Relaxed structures: amorphous Si63Mg37 oxynitride with 63% N

A learned potential made each cell by melting and quenching, and DFT then relaxed it at 0 K.

A cell of the glass, with its volume free (Mg17N36O21Si29), relaxed in r2SCAN+rVV10:
103
Lattice="10.6047 0 0 0 10.6047 0 0 0 10.6047" pbc="T T T"
O 9.719 3.198 0.086
N 2.507 5.176 0.121
Si 10.254 8.003 0.059
Si 3.795 9.25 0.061
N 10.507 9.789 0.109
N 8.572 5.672 0.249
O 3.395 7.674 0.339
Mg 7.846 2.022 0.623
Si 5.17 2.921 0.644
Mg 6.539 5.759 0.718
O 5.287 9.321 0.665
N 2.584 10.251 0.698
N 5.793 1.402 0.819
N 3.497 3.15 1.109
N 7.825 10.048 1.143
O 0.856 1.471 1.218
Si 0.975 10.436 1.257
Si 6.21 10.49 1.324
O 6.2 3.948 1.363
N 10.057 7.487 1.722
Mg 2.919 1.394 1.846
Si 2.613 4.569 1.759
Si 8.837 6.121 1.85
Mg 10.195 3.149 2.013
N 7.247 6.817 2.347
O 1.257 4.061 2.422
O 8.296 2.155 2.498
Mg 7.709 8.794 2.705
O 3.414 5.551 2.841
N 9.129 4.83 2.863
N 0.704 9.836 2.888
O 5.994 10.164 2.959
Mg 6.705 3.388 3.196
Si 0.118 8.204 3.196
O 2.675 0.867 3.914
Si 6.529 6.374 3.854
N 10.495 1.799 4.001
O 9.237 8.413 4.02
Si 0.955 0.49 4.076
Si 8.774 1.877 4.056
N 5.698 4.893 4.152
N 1.147 7.33 4.232
Si 3.998 4.808 4.283
Si 6.072 0.37 4.397
N 5.401 1.914 4.369
N 3.116 3.404 4.387
Mg 1.106 3.528 4.385
Mg 3.35 7.432 4.396
Si 8.899 4.78 4.522
N 5.552 7.591 4.544
N 7.824 0.534 4.675
Si 3.776 1.999 4.891
N 8.188 3.264 4.905
N 7.887 6.205 5.045
N 10.421 4.873 5.308
Si 8.619 7.72 5.41
Si 0.461 6.415 5.476
O 1.06 0.028 5.646
N 3.598 5.754 5.641
N 5.263 10.106 5.654
Si 5.922 8.557 5.885
Mg 3.014 10.129 5.931
Mg 6.572 2.785 5.99
N 7.63 8.861 6.13
Mg 5.621 5.85 6.232
O 9.927 7.381 6.324
Si 8.02 10.545 6.285
O 1.154 2.45 6.437
N 3.06 8.238 6.524
N 3.631 1.497 6.601
O 9.57 10.444 6.758
Si 0.138 0.994 6.899
O 1.245 6.134 6.939
Si 2.82 6.549 6.867
Mg 10.418 3.888 7.111
O 5.996 4.204 7.19
N 7.138 1.071 7.336
N 5.668 7.794 7.424
Si 2.339 2.035 7.55
Mg 5.155 0.422 7.606
N 9.808 2.118 7.877
Si 4.09 8.157 7.958
O 1.369 0.613 8.062
Mg 10.336 6.845 8.225
Si 8.236 1.845 8.416
O 9.717 5.019 8.531
N 3.371 6.624 8.497
Si 6.163 4.212 8.797
Mg 7.144 7.433 8.822
N 2.176 2.956 8.931
N 3.843 9.53 8.942
N 7.624 3.313 9.227
Mg 1.624 9.615 9.228
O 6.313 5.74 9.354
N 4.858 3.485 9.625
N 8.833 8.326 9.601
O 8.462 0.772 9.69
N 0.978 7.505 9.694
Mg 0.448 2.102 9.78
Si 8.951 4.409 9.852
Si 3.191 3.748 9.993
Si 2.487 6.705 9.974
Si 8.769 9.893 10.38

A cell of the glass, with its volume free (Mg17N36O21Si29), relaxed in r2SCAN+rVV10:
103
Lattice="10.5085 0 0 0 10.5085 0 0 0 10.5085" pbc="T T T"
Si 7.475 1.306 0.104
N 7.705 8.092 0.132
N 8.602 5.535 0.161
N 8.705 0.16 0.282
O 2.126 9.342 0.262
Si 3.425 1.539 0.506
O 4.331 2.883 0.707
N 4.584 8.246 0.663
Si 0.838 2.814 0.8
N 7.942 2.91 0.764
Si 5.109 6.653 0.872
Si 2.258 5.569 1.136
O 6.282 1.111 1.284
N 0.988 6.692 1.635
Mg 5.895 3.206 1.727
N 1.579 4.078 1.754
N 3.89 5.744 1.753
Si 7.356 7.988 1.821
N 10.351 1.984 1.896
Mg 9.617 5.853 1.899
Si 2.16 9.733 1.891
N 2.926 0.716 1.978
N 6.301 6.703 2.073
Mg 9.596 0.102 2.189
O 0.537 9.341 2.196
Si 8.862 2.698 2.294
Si 6.478 0.504 2.804
O 8.611 7.393 2.807
Si 1.163 7.847 2.835
Mg 4.781 8.41 2.821
N 6.771 9.341 2.759
N 2.716 8.567 2.973
N 8.914 4.169 3.22
N 7.916 1.476 3.302
O 3.258 2.847 3.381
Si 2.066 3.936 3.401
O 5.592 4.371 3.443
Si 3.505 1.267 3.514
Si 4.328 5.568 3.45
Mg 7.252 5.576 3.565
N 5.171 1.075 3.736
N 2.777 5.284 4.146
Mg 7.951 8.561 4.282
O 0.877 3.438 4.443
N 4.77 6.97 4.404
N 0.557 7.622 4.412
N 9.356 10.039 4.46
O 2.401 0.875 4.713
Mg 5.543 2.852 4.744
Si 9.746 3.821 4.722
Si 8.609 1.016 4.875
Mg 2.782 7.441 4.949
Si 10.352 8.967 5.286
O 7.011 6.154 5.534
N 9.35 2.358 5.601
Si 5.81 7.223 5.689
O 4.002 3.218 5.82
N 9.682 5.134 5.752
Si 0.124 6.499 5.765
O 6.676 8.717 5.768
N 3.423 9.155 5.879
O 7.456 0.672 6.101
Si 2.41 10.44 6.059
Mg 0.896 2.208 6.163
Mg 2.624 4.674 6.232
O 0.869 9.78 6.215
N 9.6 7.807 6.331
O 1.564 6.365 6.533
O 6.391 3.444 6.661
Mg 7.943 5.113 6.969
Si 6.876 9.879 6.989
O 5.055 7.474 7.144
Si 4.811 3.511 7.173
Si 4.198 8.947 7.321
N 2.15 0.79 7.503
Mg 7.808 2.275 7.472
N 1.656 3.432 7.559
N 5.339 10.211 7.628
O 4.246 4.937 7.704
Si 9.035 8.006 7.895
N 8.034 9.379 8.119
O 8.053 6.684 8.301
Si 2.449 2.21 8.387
N 4.278 2.427 8.411
Mg 1.285 9.668 8.427
O 8.432 3.821 8.517
N 3.209 8.566 8.649
Mg 4.009 6.61 8.692
Si 5.207 0.981 8.815
Mg 1.002 4.699 8.853
N 6.797 1.45 9.093
N 10.139 8.495 9.164
Mg 4.228 4.249 9.781
Si 8.625 9.318 9.828
N 2.399 5.722 9.943
N 5.745 5.94 9.929
Si 7.43 6.497 9.927
N 4.205 0.346 10.052
Si 8.748 3.985 10.104
Si 3.736 9.203 10.149
N 2.005 2.087 10.169
O 10.394 3.643 10.192
Mg 1.144 7.532 10.247

A cell of the glass, with its volume free (Mg16N34O21Si28), relaxed in r2SCAN+rVV10:
99
Lattice="10.4929 0 0 0 10.4929 0 0 0 10.4929" pbc="T T T"
Mg 6.423 3.272 0.174
N 5.512 9.288 0.37
O 4.847 4.354 0.584
Si 1.24 2.297 0.839
O 2.971 10.04 0.818
Si 4.545 0.072 0.933
N 10.113 6.195 0.866
N 0.267 0.992 0.968
Si 8.358 5.985 1.044
O 4.368 6.837 1.158
N 7.665 7.472 1.361
Si 8.462 8.954 1.359
Mg 4.383 2.757 1.722
O 1.905 7.436 1.778
N 2.332 2.765 1.994
N 6.609 2.601 2.092
Si 0.283 7.138 2.124
Mg 5.91 8.082 2.056
O 10.024 8.642 2.067
O 8.032 5.006 2.386
Si 3.366 6.954 2.445
N 7.619 10.109 2.383
N 4.861 0.523 2.568
Si 6.518 1.01 2.757
Mg 0.485 10.324 2.869
Si 6.939 3.953 3.073
O 3.023 5.5 3.1
O 0.261 6.383 3.532
N 4.407 7.799 3.511
Si 2.051 2.597 3.651
Mg 3.761 9.753 3.819
N 5.601 4.562 3.902
O 1.834 9.339 4.037
N 0.825 1.662 4.112
Mg 9.278 5.282 4.11
Si 8.073 10.096 4.078
O 8.112 3.575 4.296
Si 3.989 4.81 4.317
N 7.13 1.039 4.401
N 9.65 10.133 4.444
N 3.081 3.396 4.685
O 7.205 8.87 4.706
O 7.884 6.296 4.785
Mg 1.578 6.071 4.95
Si 10.481 0.784 5.316
Si 7.878 2.26 5.277
Si 4.434 7.479 5.26
N 3.638 5.954 5.595
Si 7.633 7.624 5.643
Mg 6.582 5.111 5.664
Si 1.863 9.041 5.681
O 10.286 5.425 5.915
N 3.631 8.906 5.859
N 5.936 7.149 6.146
N 9.313 1.875 6.164
O 6.749 2.981 6.291
N 1.254 7.572 6.335
N 1.108 10.425 6.409
Mg 3.17 2.998 6.679
Si 10.255 6.862 6.825
N 8.844 7.83 6.809
Mg 0.13 3.79 6.888
O 1.415 2.362 7.133
Mg 4.626 9.808 7.323
N 4.716 1.467 7.532
Mg 2.745 6.732 7.623
Si 6.254 2.165 7.679
O 1.759 4.765 7.662
O 7.215 5.672 7.655
Si 1.214 0.908 7.8
Si 8.977 1.858 7.946
Si 6.191 7.031 7.866
N 7.463 1.181 8.253
N 9.077 3.587 8.259
N 6.169 8.7 8.312
O 10.388 6.564 8.508
N 10.209 0.92 8.662
O 6.301 3.513 8.692
Si 7.686 4.48 8.692
Mg 9.409 8.416 8.725
O 3.452 3.257 8.808
N 2.47 0.717 8.967
Si 3.898 1.672 9.045
N 3.415 8.571 8.967
Si 2.252 4.3 9.132
N 5.251 6.567 9.247
Mg 6.976 10.167 9.511
Si 4.999 8.311 9.559
Mg 9.992 4.819 9.775
N 0.799 9.162 9.783
Si 2.407 9.665 9.777
N 2.702 5.72 9.857
Si 10.233 0.006 10.148
O 1.113 3.432 10.09
Mg 1.189 7.133 10.118
N 7.913 4.923 10.281
N 8.748 9.655 10.317
Si 4.315 5.716 10.415
N 4.767 1.505 10.474
